Relaxed structures from a DFT study of As substituting for Si at the coincidence interface of C54 TiSi2(001) with Ru(0001)

They can include metastable forms and reference structures, such as a clean host or a free molecule. Learned potentials proposed many of the starting structures, and made any amorphous part.

A slab (Ru48Si56Ti28), relaxed in r2SCAN with the first 24 atoms held:
132
Lattice="9.5153 0 0 4.7153 8.2648 0 0 0 34.15" pbc="T T F"
Ru 4.803 2.753 12.722
Ru 9.56 2.753 12.722
Ru 7.16 6.886 12.722
Ru 11.917 6.886 12.722
Ru 0.071 0.02 12.765
Ru 4.828 0.02 12.765
Ru 2.451 1.391 12.802
Ru 7.209 1.391 12.802
Ru 2.429 4.152 12.765
Ru 7.186 4.152 12.765
Ru 4.808 5.523 12.802
Ru 9.566 5.523 12.802
Si 1.7 2.829 14.694
Si 6.458 2.829 14.694
Si 4.114 4.127 14.698
Si 8.872 4.127 14.698
Si 4.057 6.962 14.694
Si 8.815 6.962 14.694
Si 6.471 8.259 14.698
Si 11.229 8.259 14.698
Ti 4.128 1.396 14.869
Ti 8.885 1.396 14.869
Ti 6.485 5.529 14.869
Ti 11.243 5.529 14.869
Ru 1.663 0.004 6.504
Ru 6.421 0.003 6.504
Ru 4.032 1.383 6.506
Ru 8.79 1.383 6.506
Ru 1.649 2.764 6.504
Ru 6.407 2.764 6.504
Ru 4.021 4.136 6.504
Ru 8.778 4.136 6.504
Ru 6.389 5.515 6.506
Ru 11.147 5.515 6.506
Ru 4.007 6.897 6.504
Ru 8.765 6.897 6.504
Ru 0.073 0.011 8.525
Ru 4.831 0.011 8.526
Ru 2.445 1.387 8.525
Ru 7.203 1.387 8.525
Ru 4.816 2.761 8.523
Ru 9.574 2.761 8.523
Ru 2.431 4.144 8.525
Ru 7.188 4.144 8.525
Ru 4.803 5.519 8.525
Ru 9.561 5.519 8.525
Ru 7.174 6.893 8.523
Ru 11.931 6.894 8.523
Ru 1.664 0.004 10.62
Ru 6.421 0.004 10.619
Ru 4.026 1.385 10.639
Ru 8.784 1.385 10.639
Ru 1.639 2.765 10.62
Ru 6.396 2.765 10.62
Ru 4.021 4.136 10.62
Ru 8.779 4.136 10.62
Ru 6.384 5.517 10.639
Ru 11.142 5.517 10.639
Ru 3.996 6.897 10.62
Ru 8.754 6.897 10.62
Si 0.666 0.797 16.946
Si 5.424 0.798 16.948
Ti 5.359 3.55 16.919
Ti 10.117 3.55 16.913
Si 3.024 4.931 16.948
Si 7.781 4.929 16.946
Ti 7.717 7.683 16.913
Ti 12.474 7.682 16.919
Si 2.935 2.164 16.958
Si 7.693 2.163 16.96
Si 5.293 6.295 16.96
Si 10.051 6.297 16.958
Si 3.048 0.807 19.074
Si 7.804 0.81 19.085
Si 5.336 2.151 19.079
Si 10.092 2.153 19.067
Ti 2.992 3.545 19.086
Ti 7.748 3.546 19.087
Si 5.404 4.942 19.085
Si 10.164 4.94 19.074
Si 7.692 6.286 19.067
Si 12.451 6.283 19.079
Ti 5.348 7.678 19.087
Ti 10.108 7.677 19.087
Si 4.163 0.082 21.21
Si 8.923 0.085 21.217
Ti 1.808 1.477 21.198
Ti 6.566 1.477 21.223
Si 4.212 2.868 21.217
Si 8.972 2.871 21.21
Si 6.523 4.217 21.217
Si 11.278 4.215 21.21
Ti 4.166 5.609 21.223
Ti 8.924 5.609 21.198
Si 6.572 7.003 21.209
Si 11.327 7.001 21.217
Si 1.768 0.081 23.322
Ti 4.189 1.464 23.341
Ti 8.947 1.489 23.341
Si 1.852 2.87 23.323
Si 8.883 4.214 23.322
Ti 6.547 5.622 23.34
Ti 11.304 5.596 23.341
Si 8.968 7.002 23.323
Si 6.562 0.063 23.355
Si 6.573 2.889 23.355
Si 4.162 4.196 23.354
Si 4.173 7.021 23.355
Ti 10.124 3.541 25.435
Ti 7.725 7.674 25.435
Si 0.663 0.846 25.484
Si 5.414 0.763 25.471
Si 2.956 2.104 25.483
Si 7.72 2.186 25.471
Si 3.014 4.897 25.472
Si 7.778 4.979 25.483
Si 10.072 6.236 25.485
Si 5.32 6.319 25.471
Ti 5.367 3.541 25.553
Ti 12.483 7.674 25.554
Si 7.77 1.017 27.615
Si 5.366 1.933 27.614
Ti 3.055 3.457 27.603
Ti 7.68 3.625 27.602
Si 5.369 5.149 27.613
Si 12.479 6.065 27.616
Ti 10.171 7.59 27.604
Ti 5.278 7.757 27.604
Si 3.072 0.665 27.659
Si 10.063 2.285 27.659
Si 10.188 4.796 27.66
Si 7.662 6.418 27.66

A slab (AsRu48Si55Ti28), relaxed in r2SCAN with the first 24 atoms held:
132
Lattice="9.5153 0 0 4.7153 8.2648 0 0 0 34.15" pbc="T T F"
Ru 4.803 2.753 12.722
Ru 9.56 2.753 12.722
Ru 7.16 6.886 12.722
Ru 11.917 6.886 12.722
Ru 0.071 0.02 12.765
Ru 4.828 0.02 12.765
Ru 2.451 1.391 12.802
Ru 7.209 1.391 12.802
Ru 2.429 4.152 12.765
Ru 7.186 4.152 12.765
Ru 4.808 5.523 12.802
Ru 9.566 5.523 12.802
Si 1.7 2.829 14.694
Si 6.458 2.829 14.694
Si 4.114 4.127 14.698
Si 8.872 4.127 14.698
Si 4.057 6.962 14.694
Si 8.815 6.962 14.694
Si 6.471 8.259 14.698
Si 11.229 8.259 14.698
Ti 4.128 1.396 14.869
Ti 8.885 1.396 14.869
Ti 6.485 5.529 14.869
Ti 11.243 5.529 14.869
Ru 1.663 0.003 6.504
Ru 6.421 0.003 6.504
Ru 4.032 1.383 6.506
Ru 8.789 1.383 6.506
Ru 1.649 2.764 6.504
Ru 6.407 2.764 6.504
Ru 4.021 4.136 6.504
Ru 8.778 4.136 6.504
Ru 6.39 5.515 6.506
Ru 11.147 5.515 6.506
Ru 4.007 6.897 6.504
Ru 8.765 6.897 6.504
Ru 0.073 0.011 8.525
Ru 4.831 0.011 8.525
Ru 2.445 1.387 8.524
Ru 7.203 1.387 8.524
Ru 4.816 2.761 8.523
Ru 9.574 2.761 8.523
Ru 2.431 4.144 8.525
Ru 7.188 4.144 8.525
Ru 4.803 5.519 8.525
Ru 9.561 5.519 8.524
Ru 7.174 6.894 8.523
Ru 11.931 6.893 8.523
Ru 1.664 0.004 10.619
Ru 6.421 0.004 10.62
Ru 4.026 1.385 10.639
Ru 8.784 1.384 10.639
Ru 1.639 2.765 10.62
Ru 6.396 2.765 10.62
Ru 4.021 4.136 10.62
Ru 8.779 4.136 10.619
Ru 6.384 5.517 10.639
Ru 11.141 5.517 10.639
Ru 3.997 6.897 10.62
Ru 8.754 6.897 10.62
Si 0.665 0.799 16.949
Si 5.424 0.798 16.946
Ti 5.359 3.551 16.913
Ti 10.117 3.55 16.918
Si 3.024 4.929 16.945
Si 7.781 4.931 16.949
Ti 7.716 7.683 16.919
Ti 12.474 7.683 16.914
Si 2.935 2.163 16.959
Si 7.693 2.165 16.959
Si 5.293 6.297 16.959
Si 10.051 6.296 16.958
Si 3.045 0.812 19.083
Si 7.807 0.807 19.076
Si 5.334 2.153 19.067
Si 10.093 2.151 19.079
Ti 2.99 3.547 19.085
Ti 7.751 3.546 19.09
Si 5.406 4.94 19.075
Si 10.163 4.942 19.084
Si 7.693 6.285 19.078
Si 12.451 6.286 19.066
Ti 5.351 7.677 19.088
Ti 10.107 7.679 19.084
Si 4.165 0.086 21.21
Si 8.922 0.082 21.211
Ti 1.808 1.478 21.223
Ti 6.565 1.478 21.198
Si 4.214 2.877 21.207
Si 8.97 2.872 21.221
Si 6.521 4.219 21.213
Si 11.28 4.219 21.215
Ti 4.167 5.611 21.2
Ti 8.923 5.609 21.218
Si 6.57 6.998 21.222
Si 11.329 7.001 21.207
Si 6.538 0.083 23.319
Ti 4.189 1.49 23.326
Ti 8.951 1.463 23.338
Si 6.606 2.87 23.324
Si 4.122 4.217 23.326
Ti 11.306 5.623 23.343
Si 4.216 7.001 23.335
Si 8.933 7.028 23.343
Si 1.806 0.064 23.358
Si 1.81 2.893 23.354
Si 8.909 4.201 23.362
Ti 6.548 5.598 23.359
Ti 5.373 3.536 25.436
Ti 12.479 7.687 25.442
Si 0.66 0.761 25.475
Si 5.412 0.834 25.459
Si 7.718 2.121 25.47
Si 2.965 2.181 25.452
Si 7.791 4.931 25.494
Si 3.003 4.971 25.495
Si 5.286 6.233 25.499
Si 10.064 6.308 25.457
Ti 10.112 3.54 25.559
Ti 7.729 7.666 25.564
Si 7.742 0.779 27.632
Si 3.012 1.031 27.584
Si 10.09 1.906 27.631
Si 5.408 2.176 27.625
Ti 7.836 3.515 27.58
Ti 2.973 3.589 27.603
Si 10.361 5.165 27.588
Ti 5.36 7.591 27.605
Ti 10.029 7.743 27.588
Si 5.411 4.612 27.735
As 7.662 6.22 27.848
Si 12.438 6.566 27.769

A slab (AsRu48Si55Ti28), relaxed in r2SCAN with the first 24 atoms held:
132
Lattice="9.5153 0 0 4.7153 8.2648 0 0 0 34.15" pbc="T T F"
Ru 4.803 2.753 12.722
Ru 9.56 2.753 12.722
Ru 7.16 6.886 12.722
Ru 11.917 6.886 12.722
Ru 0.071 0.02 12.765
Ru 4.828 0.02 12.765
Ru 2.451 1.391 12.802
Ru 7.209 1.391 12.802
Ru 2.429 4.152 12.765
Ru 7.186 4.152 12.765
Ru 4.808 5.523 12.802
Ru 9.566 5.523 12.802
Si 1.7 2.829 14.694
Si 6.458 2.829 14.694
Si 4.114 4.127 14.698
Si 8.872 4.127 14.698
Si 4.057 6.962 14.694
Si 8.815 6.962 14.694
Si 6.471 8.259 14.698
Si 11.229 8.259 14.698
Ti 4.128 1.396 14.869
Ti 8.885 1.396 14.869
Ti 6.485 5.529 14.869
Ti 11.243 5.529 14.869
Ru 1.663 0.003 6.504
Ru 6.421 0.004 6.504
Ru 4.032 1.383 6.506
Ru 8.789 1.383 6.506
Ru 1.649 2.764 6.504
Ru 6.407 2.764 6.504
Ru 4.021 4.136 6.504
Ru 8.778 4.136 6.504
Ru 6.39 5.515 6.506
Ru 11.147 5.515 6.506
Ru 4.007 6.897 6.504
Ru 8.765 6.897 6.504
Ru 0.073 0.011 8.525
Ru 4.83 0.011 8.525
Ru 2.445 1.387 8.525
Ru 7.203 1.387 8.524
Ru 4.816 2.761 8.523
Ru 9.574 2.761 8.523
Ru 2.431 4.144 8.525
Ru 7.188 4.144 8.525
Ru 4.803 5.519 8.525
Ru 9.561 5.519 8.524
Ru 7.174 6.894 8.523
Ru 11.931 6.894 8.523
Ru 1.663 0.004 10.62
Ru 6.421 0.004 10.62
Ru 4.026 1.385 10.639
Ru 8.784 1.385 10.639
Ru 1.639 2.765 10.62
Ru 6.396 2.765 10.62
Ru 4.021 4.136 10.62
Ru 8.779 4.136 10.619
Ru 6.384 5.517 10.639
Ru 11.142 5.517 10.639
Ru 3.996 6.897 10.62
Ru 8.754 6.897 10.62
Si 0.666 0.799 16.946
Si 5.424 0.797 16.946
Ti 5.359 3.551 16.913
Ti 10.116 3.551 16.918
Si 3.024 4.929 16.946
Si 7.781 4.931 16.948
Ti 7.717 7.682 16.918
Ti 12.474 7.682 16.914
Si 2.936 2.164 16.958
Si 7.693 2.167 16.956
Si 5.293 6.296 16.957
Si 10.051 6.296 16.959
Si 3.048 0.809 19.083
Si 7.8 0.811 19.072
Si 5.336 2.152 19.067
Si 10.093 2.153 19.074
Ti 2.991 3.546 19.087
Ti 7.749 3.546 19.087
Si 5.406 4.942 19.074
Si 10.163 4.944 19.085
Si 7.694 6.283 19.079
Si 12.452 6.286 19.069
Ti 5.353 7.678 19.082
Ti 10.107 7.678 19.086
Si 4.164 0.084 21.214
Si 8.924 0.101 21.188
Ti 1.809 1.477 21.215
Ti 6.563 1.479 21.205
Si 4.216 2.868 21.207
Si 8.97 2.865 21.213
Si 6.519 4.214 21.213
Si 11.279 4.215 21.217
Ti 4.166 5.605 21.202
Ti 8.924 5.608 21.223
Si 6.57 7.001 21.219
Si 11.329 7.001 21.209
Si 1.797 0.079 23.344
Si 6.514 0.081 23.325
Ti 4.183 1.487 23.335
Ti 8.942 1.461 23.336
Si 6.594 2.877 23.345
Si 4.107 4.186 23.325
Si 8.929 4.183 23.345
Ti 11.308 5.622 23.344
Si 4.175 7.033 23.281
Si 1.825 2.885 23.357
Ti 6.546 5.595 23.354
Si 8.922 7.021 23.353
Ti 12.479 7.665 25.431
Si 0.668 0.831 25.484
Si 5.405 0.829 25.464
Si 7.705 2.088 25.481
Si 2.963 2.171 25.492
Ti 5.359 3.545 25.485
Si 2.956 4.938 25.497
Si 7.837 4.856 25.479
As 5.305 6.218 25.469
Si 10.07 6.307 25.463
Ti 10.121 3.512 25.557
Ti 7.701 7.657 25.554
Si 7.758 0.69 27.647
Si 2.996 1.014 27.639
Ti 7.879 3.429 27.614
Ti 3.01 3.641 27.618
Si 10.144 5.137 27.603
Si 7.684 6.022 27.621
Ti 5.361 7.547 27.553
Ti 9.993 7.732 27.585
Si 10.118 1.888 27.675
Si 5.386 2.132 27.66
Si 12.329 6.493 27.731
Si 5.529 4.498 27.924

A slab (AsRu48Si55Ti28), relaxed in r2SCAN with the first 24 atoms held:
132
Lattice="9.5153 0 0 4.7153 8.2648 0 0 0 34.15" pbc="T T F"
Ru 4.803 2.753 12.722
Ru 9.56 2.753 12.722
Ru 7.16 6.886 12.722
Ru 11.917 6.886 12.722
Ru 0.071 0.02 12.765
Ru 4.828 0.02 12.765
Ru 2.451 1.391 12.802
Ru 7.209 1.391 12.802
Ru 2.429 4.152 12.765
Ru 7.186 4.152 12.765
Ru 4.808 5.523 12.802
Ru 9.566 5.523 12.802
Si 1.7 2.829 14.694
Si 6.458 2.829 14.694
Si 4.114 4.127 14.698
Si 8.872 4.127 14.698
Si 4.057 6.962 14.694
Si 8.815 6.962 14.694
Si 6.471 8.259 14.698
Si 11.229 8.259 14.698
Ti 4.128 1.396 14.869
Ti 8.885 1.396 14.869
Ti 6.485 5.529 14.869
Ti 11.243 5.529 14.869
Ru 1.663 0.003 6.504
Ru 6.421 0.003 6.504
Ru 4.032 1.383 6.506
Ru 8.79 1.383 6.506
Ru 1.649 2.764 6.504
Ru 6.407 2.764 6.504
Ru 4.021 4.136 6.504
Ru 8.778 4.136 6.504
Ru 6.39 5.515 6.506
Ru 11.147 5.515 6.506
Ru 4.007 6.897 6.504
Ru 8.765 6.897 6.504
Ru 0.073 0.011 8.525
Ru 4.831 0.011 8.525
Ru 2.445 1.387 8.525
Ru 7.203 1.387 8.525
Ru 4.816 2.761 8.523
Ru 9.574 2.761 8.523
Ru 2.431 4.144 8.525
Ru 7.188 4.143 8.525
Ru 4.803 5.519 8.525
Ru 9.561 5.519 8.524
Ru 7.174 6.893 8.523
Ru 11.931 6.893 8.523
Ru 1.664 0.004 10.62
Ru 6.421 0.004 10.62
Ru 4.026 1.385 10.639
Ru 8.784 1.384 10.639
Ru 1.639 2.765 10.62
Ru 6.397 2.765 10.62
Ru 4.021 4.136 10.62
Ru 8.779 4.136 10.619
Ru 6.384 5.517 10.639
Ru 11.142 5.517 10.639
Ru 3.996 6.897 10.62
Ru 8.754 6.897 10.62
Si 0.666 0.798 16.947
Si 5.424 0.797 16.946
Ti 5.359 3.551 16.913
Ti 10.117 3.551 16.919
Si 3.024 4.931 16.947
Si 7.781 4.932 16.948
Ti 7.717 7.683 16.918
Ti 12.474 7.683 16.913
Si 2.936 2.166 16.957
Si 7.693 2.165 16.957
Si 5.293 6.298 16.958
Si 10.051 6.296 16.959
Si 3.041 0.813 19.08
Si 7.807 0.808 19.073
Si 5.335 2.155 19.063
Si 10.094 2.151 19.077
Ti 2.989 3.548 19.086
Ti 7.75 3.546 19.086
Si 5.405 4.942 19.074
Si 10.161 4.943 19.085
Si 7.693 6.285 19.079
Si 12.449 6.286 19.068
Ti 5.35 7.678 19.087
Ti 10.107 7.679 19.085
Si 4.165 0.104 21.197
Si 8.918 0.082 21.209
Ti 1.807 1.478 21.224
Ti 6.565 1.478 21.195
Si 4.214 2.87 21.205
Si 8.972 2.864 21.212
Si 6.521 4.216 21.209
Si 11.281 4.22 21.219
Ti 4.166 5.611 21.2
Ti 8.924 5.609 21.22
Si 6.57 7.003 21.22
Si 11.331 7.005 21.214
Si 6.521 0.096 23.318
Ti 4.185 1.491 23.339
Ti 8.948 1.462 23.341
Si 6.612 2.869 23.325
Si 4.134 4.205 23.314
Si 8.897 4.173 23.34
Ti 6.551 5.598 23.345
Si 4.209 7.004 23.327
Si 8.896 7.062 23.307
Si 1.79 0.067 23.365
Si 1.811 2.891 23.357
Ti 11.302 5.623 23.355
Ti 5.362 3.539 25.44
Ti 12.458 7.653 25.437
Si 0.644 0.765 25.482
Si 5.426 0.918 25.505
Si 7.718 2.088 25.489
Si 2.956 2.183 25.475
Ti 10.119 3.552 25.543
Si 3.095 4.947 25.485
Si 7.724 4.855 25.486
Si 5.316 6.244 25.487
As 10.063 6.276 25.497
Ti 7.733 7.656 25.56
Si 3.018 1.013 27.615
Si 10.13 1.971 27.62
Ti 7.808 3.422 27.619
Ti 2.895 3.623 27.623
Ti 5.459 7.597 27.611
Ti 10.052 7.746 27.574
Si 7.888 0.608 27.685
Si 5.262 2.322 27.702
Si 5.414 4.811 27.66
Si 10.112 5.061 27.742
Si 7.735 6.02 27.654
Si 12.466 6.406 27.682
